Relaxed surfaces of CuBF6 (C2/m)

Miller indices refer to the conventional cell with roughly a = 7.2 Å, b = 6.9 Å, c = 9.0 Å, beta = 93.2°. A slab's termination, or an adsorbate's site, needn't be the most stable one. Unless it was free, the lattice is the bulk crystal's, which may come from another functional.

A (001) slab (4 B, 4 Cu and 24 F atoms), relaxed in r2SCAN+rVV10:
32
Lattice="5.0415 0 0 -0.2385 5.0358 0 0 0 28.7915" pbc="T T F"
F 4.635 0.386 7.084
B 4.208 0.794 8.276
F 3.244 1.713 8.355
F 0.375 1.26 9.025
F 3.56 4.601 9.025
F 1.588 3.293 10.263
F 2.235 0.786 10.823
Cu 0.657 1.775 10.844
F 4.123 2.765 10.823
Cu 3.06 4.295 10.844
F 4.776 0.252 11.412
F 0.948 2.294 12.669
F 2.556 3.98 12.669
F 3.156 1.797 13.148
B 2.203 2.707 13.358
F -0.048 4.855 14.17
F 1.885 3.01 14.622
B 4.914 0.122 15.434
F 3.96 1.032 15.644
F 1.127 0.535 16.123
F 4.322 3.885 16.122
F 2.341 2.577 17.38
Cu 1.418 1.054 17.948
Cu 3.818 3.57 17.948
F 2.994 0.064 17.968
F 4.882 2.043 17.968
F 0.248 4.572 18.528
F 1.7 1.569 19.767
F 3.318 3.264 19.767
F 3.872 1.116 20.436
B 2.909 2.035 20.515
F 2.481 2.443 21.708

A (001) slab (6 B, 6 Cu and 36 F atoms), relaxed in r2SCAN+rVV10 with the first 18 atoms held:
48
Lattice="5.0415 0 0 -0.2385 5.0358 0 0 0 35.8851" pbc="T T F"
F -0.046 4.853 14.164
F 1.883 3.012 14.628
B 4.915 0.121 15.427
F 3.961 1.03 15.636
F 1.129 0.535 16.115
F 4.322 3.883 16.115
F 2.355 2.562 17.378
F 2.989 0.045 17.943
Cu 1.423 1.047 17.943
F 4.899 2.048 17.943
Cu 3.825 3.565 17.943
F 0.253 4.567 18.507
F 1.718 1.559 19.77
F 3.327 3.246 19.77
F 3.927 1.063 20.249
B 2.973 1.972 20.458
F 0.725 4.117 21.257
F 2.655 2.277 21.722
F 4.629 0.394 7.09
B 4.201 0.802 8.282
F 3.237 1.721 8.36
F 0.368 1.268 9.031
F 3.553 4.608 9.031
F 1.583 3.299 10.269
F 2.228 0.792 10.83
Cu 0.65 1.782 10.85
F 4.117 2.773 10.83
Cu 3.054 4.302 10.85
F 4.768 0.261 11.418
F 0.943 2.299 12.675
F 2.551 3.985 12.675
F 3.152 1.802 13.151
B 2.199 2.711 13.364
B 0.409 4.418 22.522
F 4.736 0.292 22.734
F 0.057 3.144 23.21
F 1.665 4.83 23.21
F 3.12 1.832 24.467
Cu 2.196 0.311 25.035
Cu 4.596 2.828 25.035
F 0.619 1.301 25.056
F 3.533 4.356 25.055
F 1.025 3.831 25.616
F 2.479 0.825 26.854
F 4.096 2.521 26.854
F 4.651 0.373 27.525
B 3.687 1.291 27.603
F 3.259 1.7 28.795
